Relaxed structures: Pm-3m LaAlO3(110) on Pmc21 AlGaN2(100) [wurtzite (11-20)]

3 cells of LaAlO3(110) on 2 of AlGaN2(100), with [1-10] along [001]; the film is strained by −4.0% and −4.7% in the plane and +2.4% along its normal. The learned potential PET-MAD placed the film on the substrate, for up to three pairs of terminations. DFT then relaxed up to 6 Å on each side of the interface, with the rest of the substrate held and the rest of the film rigid, and the same atoms of each slab alone.

The interface (45 Al, 24 Ga, 21 La, 48 N and 63 O atoms), relaxed in r2SCAN+rVV10:
201
Lattice="5.0877 0 0 0 10.8702 0 0 0 50.4" pbc="T T F"
N 0.616 0.947 6.62
N 3.158 4.485 6.62
N 0.616 6.382 6.62
N 3.158 9.92 6.62
Ga 2.424 0.736 6.8
Ga 4.968 4.695 6.8
Ga 2.424 6.171 6.8
Ga 4.968 10.13 6.8
Al 0.004 1.836 8.128
Al 2.545 3.597 8.127
Al 0.004 7.271 8.128
Al 2.545 9.032 8.127
N 3.204 1.845 8.153
N 0.656 3.588 8.154
N 3.204 7.28 8.153
N 0.656 9.024 8.154
N 0.579 0.953 9.73
N 3.122 4.481 9.729
N 0.579 6.388 9.73
N 3.122 9.916 9.729
Ga 2.541 0.906 9.753
Ga 5.083 4.528 9.754
Ga 2.541 6.341 9.753
Ga 5.083 9.963 9.754
Al 5.086 1.818 11.304
N 3.194 1.85 11.303
N 0.649 3.585 11.303
Al 2.541 3.617 11.304
N 3.194 7.285 11.303
Al 5.086 7.253 11.304
N 0.649 9.02 11.303
Al 2.541 9.052 11.304
N 0.58 0.944 12.872
Ga 2.542 0.915 12.872
N 3.124 4.491 12.872
Ga 5.086 4.52 12.872
N 0.58 6.379 12.872
Ga 2.542 6.35 12.872
N 3.124 9.926 12.872
Ga 5.086 9.955 12.872
Al 0 1.816 14.443
N 3.199 1.854 14.443
N 0.655 3.581 14.443
Al 2.544 3.619 14.443
Al 0 7.251 14.443
N 3.199 7.289 14.443
N 0.655 9.017 14.443
Al 2.544 9.054 14.443
N 0.58 0.944 16.014
Ga 2.542 0.915 16.014
N 3.124 4.491 16.014
Ga 5.086 4.52 16.014
N 0.58 6.379 16.014
Ga 2.542 6.35 16.014
N 3.124 9.926 16.014
Ga 5.086 9.955 16.014
Al 0 1.816 17.584
N 3.199 1.854 17.584
N 0.655 3.581 17.584
Al 2.544 3.619 17.584
Al 0 7.251 17.584
N 3.199 7.289 17.584
N 0.655 9.017 17.584
Al 2.544 9.054 17.584
Ga 2.534 0.914 19.121
N 3.137 9.93 19.12
N 0.58 0.947 19.155
Ga 0.002 4.522 19.185
N 3.128 4.499 19.154
Ga 2.552 6.348 19.171
N 0.592 6.372 19.159
Ga 0.003 9.952 19.157
N 3.175 1.892 20.647
Al 5.058 1.848 20.705
Al 2.535 3.66 20.727
Al 0.027 7.227 20.746
N 0.684 8.999 20.71
Al 2.571 9.004 20.652
N 0.635 3.623 20.82
N 3.22 7.244 20.764
Ga 2.488 0.848 22.124
N 3.205 9.933 22.113
N 0.543 0.957 22.258
Ga 0.058 9.971 22.29
N 3.112 4.519 22.35
N 0.619 6.395 22.357
Ga 5.078 4.541 22.482
Ga 2.594 6.411 22.455
N 3.065 1.694 23.642
Al 2.438 3.379 23.654
Al 2.658 9.179 23.665
Al 4.873 1.788 23.763
Al 0.079 7.473 23.809
N 0.805 9.197 23.901
N 3.311 7.431 23.992
N 0.616 3.468 24.121
O 3.173 10.17 25.109
O 3.151 3.521 25.276
O 0.812 6.765 25.27
O 4.906 1.289 25.627
La 2.243 1.37 26.022
Al 4.663 3.293 26.2
Al 4.573 10.372 26.254
La 2.034 5.082 26.367
La 2.027 8.578 26.384
Al 4.666 6.821 26.542
O 4.609 5.037 26.586
O 4.609 8.615 26.568
O 0.954 3.077 27.441
O 0.9 10.552 27.486
O 3.224 6.828 27.613
O 3.528 2.95 27.727
O 3.457 10.667 27.697
O 0.703 6.834 27.95
Al 2.145 3.141 28.989
O 2.136 4.959 28.975
O 2.14 8.678 29.006
Al 2.126 10.493 29.009
La 4.682 1.383 29.099
La 4.651 4.957 29.093
Al 2.101 6.819 29.095
La 4.649 8.673 29.102
O 2.043 1.383 29.21
O 0.82 3.247 30.383
O 3.439 6.813 30.372
O 0.828 10.387 30.402
O 3.373 10.446 30.447
O 3.364 3.198 30.455
O 0.918 6.816 30.514
La 2.119 1.382 31.805
O 4.661 1.383 31.805
Al 4.663 3.194 31.805
La 2.119 5.006 31.805
O 4.661 5.006 31.805
Al 4.663 6.818 31.805
La 2.119 8.629 31.805
O 4.661 8.63 31.805
Al 4.663 10.441 31.805
O 0.847 3.194 33.172
O 3.392 3.194 33.171
O 0.847 6.817 33.172
O 3.392 6.818 33.171
O 0.847 10.441 33.172
O 3.392 10.441 33.171
O 2.117 1.383 34.538
La 4.662 1.382 34.538
Al 2.12 3.194 34.537
O 2.117 5.006 34.538
La 4.662 5.006 34.538
Al 2.12 6.818 34.537
O 2.117 8.63 34.538
La 4.662 8.629 34.538
Al 2.12 10.441 34.537
O 0.848 3.194 35.904
O 3.391 3.194 35.905
O 0.848 6.818 35.904
O 3.391 6.817 35.905
O 0.848 10.441 35.904
O 3.391 10.441 35.905
La 2.119 1.382 37.271
O 4.661 1.383 37.271
Al 4.663 3.194 37.27
La 2.119 5.006 37.271
O 4.661 5.006 37.271
Al 4.663 6.818 37.27
La 2.119 8.629 37.271
O 4.661 8.63 37.271
Al 4.663 10.441 37.27
O 3.365 3.193 38.603
O 3.365 6.817 38.603
O 3.365 10.44 38.603
O 0.829 3.194 38.653
O 0.829 6.817 38.653
O 0.829 10.441 38.653
O 2.107 1.382 39.999
La 4.675 1.384 39.961
Al 2.11 3.194 40.015
O 2.107 5.006 39.999
La 4.675 5.007 39.961
Al 2.11 6.817 40.015
O 2.107 8.629 39.999
La 4.675 8.631 39.961
Al 2.11 10.441 40.015
O 3.462 3.193 41.262
O 3.462 6.816 41.262
O 3.462 10.439 41.262
O 0.856 3.194 41.448
O 0.856 6.818 41.448
O 0.856 10.441 41.448
Al 4.535 3.195 42.711
Al 4.535 6.819 42.711
Al 4.535 10.442 42.711
La 2.168 1.385 42.788
La 2.168 5.008 42.788
La 2.168 8.632 42.788
O 4.854 1.383 42.977
O 4.854 5.007 42.977
O 4.854 8.63 42.977
O 3.079 3.195 43.823
O 3.079 6.818 43.823
O 3.079 10.441 43.823

The strained slab of Pm-3m LaAlO3(110) alone (21 Al, 21 La and 63 O atoms), relaxed in r2SCAN+rVV10:
105
Lattice="5.0877 0 0 0 10.8702 0 0 0 32" pbc="T T F"
O 3.073 3.195 6.696
O 1.189 6.82 6.7
O 3.074 10.445 6.696
O 4.839 1.385 7.577
La 2.135 1.385 7.683
La 2.129 5.006 7.707
O 4.663 5.005 7.673
La 2.129 8.634 7.706
O 4.663 8.635 7.673
Al 4.494 3.187 7.838
Al 4.865 6.82 7.847
Al 4.494 10.453 7.838
O 0.881 3.251 9.019
O 3.333 6.82 8.951
O 0.881 10.389 9.019
O 3.47 3.101 9.304
O 3.47 10.539 9.305
O 0.746 6.82 9.351
Al 2.108 3.191 10.517
O 2.165 5.006 10.511
La 4.67 4.998 10.541
Al 2.132 6.82 10.522
O 2.165 8.634 10.511
La 4.67 8.642 10.541
Al 2.108 10.448 10.517
O 2.019 1.385 10.56
La 4.657 1.385 10.582
O 3.457 6.82 11.832
O 0.81 3.239 11.864
O 0.81 10.401 11.864
O 3.346 3.171 11.951
O 0.919 6.82 11.968
O 3.346 10.469 11.951
La 2.12 1.384 13.274
O 4.663 1.385 13.274
Al 4.665 3.197 13.274
La 2.12 5.008 13.274
O 4.663 5.008 13.274
Al 4.665 6.82 13.274
La 2.12 8.631 13.274
O 4.663 8.632 13.274
Al 4.665 10.443 13.274
O 0.849 3.196 14.641
O 3.393 3.196 14.64
O 0.849 6.819 14.641
O 3.393 6.82 14.64
O 0.849 10.443 14.641
O 3.393 10.443 14.64
O 2.119 1.385 16.007
La 4.664 1.384 16.007
Al 2.121 3.197 16.007
O 2.119 5.008 16.007
La 4.664 5.008 16.007
Al 2.121 6.82 16.007
O 2.119 8.632 16.007
La 4.664 8.631 16.007
Al 2.121 10.443 16.007
O 0.849 3.196 17.373
O 3.393 3.196 17.374
O 0.849 6.82 17.373
O 3.393 6.819 17.374
O 0.849 10.443 17.373
O 3.393 10.443 17.374
La 2.12 1.384 18.74
O 4.663 1.385 18.74
Al 4.665 3.197 18.739
La 2.12 5.008 18.74
O 4.663 5.008 18.74
Al 4.665 6.82 18.739
La 2.12 8.631 18.74
O 4.663 8.632 18.74
Al 4.665 10.443 18.739
O 0.83 3.196 20.122
O 3.367 3.196 20.072
O 0.83 6.819 20.122
O 3.367 6.819 20.072
O 0.83 10.443 20.122
O 3.367 10.442 20.072
La 4.676 1.386 21.43
La 4.676 5.009 21.43
La 4.676 8.633 21.43
O 2.109 1.385 21.468
Al 2.111 3.196 21.485
O 2.109 5.008 21.468
Al 2.111 6.819 21.485
O 2.109 8.631 21.468
Al 2.111 10.443 21.485
O 3.464 3.195 22.731
O 3.464 6.818 22.731
O 3.464 10.442 22.731
O 0.858 3.197 22.918
O 0.858 6.82 22.918
O 0.858 10.443 22.918
Al 4.537 3.197 24.18
Al 4.537 6.821 24.18
Al 4.537 10.444 24.18
La 2.169 1.387 24.257
La 2.169 5.01 24.257
La 2.169 8.634 24.257
O 4.856 1.385 24.446
O 4.856 5.009 24.446
O 4.856 8.632 24.446
O 3.081 3.197 25.292
O 3.081 6.82 25.292
O 3.081 10.444 25.292

The interface (45 Al, 24 Ga, 21 La, 48 N and 63 O atoms), relaxed in r2SCAN+rVV10:
201
Lattice="5.0877 0 0 0 10.8702 0 0 0 51.2" pbc="T T F"
N 3.234 1.844 6.709
N 0.689 3.591 6.709
N 3.234 7.279 6.709
N 0.689 9.027 6.709
Al 4.994 1.993 6.921
Al 2.449 3.441 6.924
Al 4.994 7.428 6.921
Al 2.449 8.876 6.924
Ga 2.554 0.9 8.225
Ga 0.01 4.534 8.226
Ga 2.554 6.335 8.225
Ga 0.01 9.969 8.226
N 0.597 0.937 8.277
N 3.14 4.497 8.279
N 0.597 6.372 8.277
N 3.14 9.932 8.279
N 3.195 1.842 9.843
N 0.65 3.593 9.843
N 3.195 7.277 9.843
N 0.65 9.028 9.843
Al 0.003 1.819 9.867
Al 2.546 3.615 9.868
Al 0.003 7.254 9.867
Al 2.546 9.05 9.868
N 0.588 0.94 11.421
Ga 2.547 0.913 11.417
Ga 0.003 4.521 11.417
N 3.132 4.494 11.421
Ga 2.547 6.348 11.417
N 0.588 6.375 11.421
N 3.132 9.929 11.421
Ga 0.003 9.956 11.417
Al 0 1.816 12.986
N 3.199 1.854 12.986
N 0.655 3.581 12.986
Al 2.544 3.619 12.986
Al 0 7.251 12.986
N 3.199 7.289 12.986
N 0.655 9.017 12.986
Al 2.544 9.054 12.986
N 0.58 0.944 14.556
Ga 2.542 0.915 14.556
N 3.124 4.491 14.556
Ga 5.086 4.52 14.556
N 0.58 6.379 14.556
Ga 2.542 6.35 14.556
N 3.124 9.926 14.556
Ga 5.086 9.955 14.556
Al 0 1.816 16.127
N 3.199 1.854 16.127
N 0.655 3.581 16.127
Al 2.544 3.619 16.127
Al 0 7.251 16.127
N 3.199 7.289 16.127
N 0.655 9.017 16.127
Al 2.544 9.054 16.127
N 0.58 0.944 17.698
Ga 2.542 0.915 17.698
N 3.124 4.491 17.698
Ga 5.086 4.52 17.698
N 0.58 6.379 17.698
Ga 2.542 6.35 17.698
N 3.124 9.926 17.698
Ga 5.086 9.955 17.698
N 0.664 9.014 19.248
Al 0.004 1.82 19.282
N 3.199 1.844 19.288
N 0.659 3.581 19.262
Al 2.548 3.61 19.268
Al 0.001 7.242 19.274
N 3.197 7.28 19.273
Al 2.554 9.053 19.26
N 3.13 4.455 20.833
Ga 5.082 4.512 20.814
Ga 2.548 6.317 20.846
N 0.584 6.365 20.845
Ga 0.013 9.995 20.762
N 3.151 9.964 20.799
N 0.586 0.983 20.881
Ga 2.555 0.95 20.897
N 0.723 9.012 22.305
Al 2.596 9.035 22.349
N 0.681 3.599 22.438
N 3.205 7.306 22.369
Al 5.079 7.288 22.414
Al 0.01 1.848 22.516
Al 2.571 3.646 22.492
N 3.201 1.849 22.555
Ga 5.054 10.115 23.599
Ga 5.005 4.808 23.679
N 3.199 4.738 23.822
N 3.263 9.807 23.879
Ga 2.491 0.703 24.016
N 0.611 0.907 24.027
N 0.561 6.515 24.019
Ga 2.45 6.463 23.963
O 2.758 7.303 25.712
O 2.753 0.443 25.921
O 2.862 3.695 26.186
La 3.762 9.254 26.461
O 1.147 9.26 26.558
La 3.843 5.583 26.906
O 1.194 5.593 26.972
Al 1.389 7.437 27.006
Al 1.374 0.179 27.104
O 1.113 1.991 27.13
La 3.846 1.991 27.186
Al 1.432 3.784 27.23
O 5.084 7.538 28.222
O 5.043 3.866 28.341
O 5.066 10.862 28.285
O 2.544 7.524 28.373
O 2.513 0.082 28.483
O 2.447 3.791 28.683
O 3.892 1.959 29.747
O 3.849 5.651 29.724
Al 3.845 7.457 29.706
Al 3.851 0.118 29.759
Al 3.858 3.824 29.805
La 1.295 5.65 29.795
La 1.287 9.217 29.794
La 1.307 1.963 29.857
O 3.846 9.219 29.937
O 0.056 0.184 31.131
O 0.086 3.81 31.105
O 0.046 7.397 31.12
O 2.577 7.391 31.147
O 2.595 0.209 31.176
O 2.652 3.791 31.236
Al 1.307 0.174 32.525
O 1.309 1.986 32.526
La 3.852 1.985 32.525
Al 1.307 3.797 32.525
O 1.309 5.609 32.526
La 3.852 5.609 32.525
Al 1.307 7.421 32.525
O 1.309 9.233 32.526
La 3.852 9.232 32.525
O 0.035 0.174 33.893
O 2.579 0.174 33.891
O 0.035 3.797 33.893
O 2.579 3.797 33.891
O 0.035 7.42 33.893
O 2.579 7.421 33.891
Al 3.851 0.174 35.258
La 1.308 1.985 35.258
O 3.853 1.986 35.259
Al 3.851 3.797 35.258
La 1.308 5.609 35.258
O 3.853 5.609 35.259
Al 3.851 7.421 35.258
La 1.308 9.232 35.258
O 3.853 9.233 35.259
O 0.035 0.174 36.624
O 2.579 0.174 36.626
O 0.035 3.797 36.624
O 2.579 3.797 36.626
O 0.035 7.421 36.624
O 2.579 7.42 36.626
Al 1.307 0.174 37.991
O 1.309 1.986 37.992
La 3.852 1.985 37.991
Al 1.307 3.797 37.991
O 1.309 5.609 37.992
La 3.852 5.609 37.991
Al 1.307 7.421 37.991
O 1.309 9.233 37.992
La 3.852 9.232 37.991
O 2.605 0.173 39.323
O 2.605 3.796 39.323
O 2.605 7.42 39.323
O 0.054 0.173 39.373
O 0.054 3.797 39.373
O 0.054 7.42 39.373
Al 3.861 0.173 40.736
La 1.296 1.987 40.681
O 3.863 1.985 40.719
Al 3.861 3.797 40.736
La 1.296 5.61 40.681
O 3.863 5.609 40.719
Al 3.861 7.42 40.736
La 1.296 9.234 40.681
O 3.863 9.232 40.719
O 2.508 0.172 41.982
O 2.508 3.796 41.982
O 2.508 7.419 41.982
O 0.027 0.174 42.169
O 0.027 3.797 42.169
O 0.027 7.421 42.169
Al 1.436 0.175 43.431
Al 1.436 3.798 43.431
Al 1.436 7.422 43.431
La 3.803 1.988 43.508
La 3.803 5.611 43.508
La 3.803 9.235 43.508
O 1.117 1.986 43.697
O 1.117 5.61 43.697
O 1.117 9.233 43.697
O 2.891 0.174 44.543
O 2.891 3.798 44.543
O 2.891 7.421 44.543
